Relaxed structures: P3121 GeO2(10-10) on P21 HfZrO4(10-2) [ferroelectric hafnia (210)]

2 cells of GeO2(10-10) on 1 of HfZrO4(10-2), with [1-210] along [010]; the film is strained by +2.7% and +0.5% in the plane and −0.8% along its normal. The learned potential PET-MAD placed the film on the substrate, for up to three pairs of terminations. DFT then relaxed up to 6 Å on each side of the interface, with the rest of the substrate held and the rest of the film rigid, and the same atoms of each slab alone.

The strained slab of P3121 GeO2(10-10) alone (30 Ge and 60 O atoms), relaxed in r2SCAN+rVV10:
90
Lattice="5.0603 0 0 0 11.3616 0 0 0 33.6" pbc="T T F"
O 2.612 3.953 7.146
O 2.482 9.645 7.165
O 4.924 10.641 8.021
Ge 1.554 10.881 8.018
O 2.04 1.161 8.095
O 5.038 4.884 8.068
Ge 1.665 5.117 8.067
O 2.083 6.784 8.163
Ge 3.796 3.742 8.473
Ge 3.697 9.49 8.463
O 4.289 2.195 8.989
O 4.273 7.978 8.998
O 2.724 4.794 9.544
O 2.625 10.576 9.524
Ge 2.966 1.226 9.736
Ge 2.995 6.956 9.756
O 1.804 2.442 10.283
O 1.831 8.175 10.288
O 3.861 0.747 11.201
O 3.863 6.444 11.209
O 4.683 3.729 11.479
O 4.669 9.394 11.491
Ge 1.241 3.113 11.775
Ge 1.233 8.803 11.785
Ge 3.738 5.004 12.233
Ge 3.738 10.685 12.233
O 2.091 4.483 12.483
O 2.091 10.164 12.483
O 1.362 1.735 12.818
O 1.362 7.416 12.818
O 4.374 5.524 13.774
O 4.374 11.205 13.774
Ge 0.321 1.234 14.125
Ge 0.321 6.915 14.125
O 4.378 2.628 14.474
O 4.378 8.309 14.474
O 1.361 0.728 15.431
O 1.361 6.409 15.431
O 2.09 3.66 15.769
O 2.09 9.341 15.769
Ge 3.739 3.14 16.017
Ge 3.739 8.821 16.017
Ge 1.208 5.004 16.467
Ge 1.208 10.685 16.467
O 4.621 4.483 16.717
O 4.621 10.164 16.717
O 3.892 1.735 17.052
O 3.892 7.416 17.052
O 1.844 5.524 18.008
O 1.844 11.205 18.008
Ge 2.851 1.234 18.359
Ge 2.851 6.915 18.359
O 1.847 2.628 18.708
O 1.847 8.309 18.708
O 3.891 0.728 19.665
O 3.891 6.409 19.665
O 4.62 3.66 20.003
O 4.62 9.341 20.003
Ge 1.209 3.14 20.25
Ge 1.209 8.821 20.25
Ge 3.738 5.004 20.701
Ge 3.738 10.685 20.701
O 2.091 4.483 20.951
O 2.091 10.164 20.951
O 1.362 1.735 21.286
O 1.362 7.416 21.286
O 4.381 5.531 22.233
O 4.381 11.212 22.233
Ge 0.251 1.288 22.564
Ge 0.251 6.969 22.564
O 4.252 2.687 22.736
O 4.252 8.367 22.736
O 1.074 0.902 24.034
O 1.074 6.583 24.034
O 1.942 3.799 24.079
O 1.942 9.479 24.079
Ge 3.559 3.159 24.253
Ge 3.559 8.84 24.253
O 4.431 4.394 25.123
O 4.431 10.075 25.123
O 3.459 1.705 25.257
O 3.459 7.386 25.257
Ge 1.798 1.267 25.584
Ge 1.025 4.118 25.563
Ge 1.798 6.948 25.584
Ge 1.025 9.799 25.563
O 1.098 2.611 26.47
O 1.641 5.464 26.482
O 1.098 8.292 26.47
O 1.641 11.145 26.482
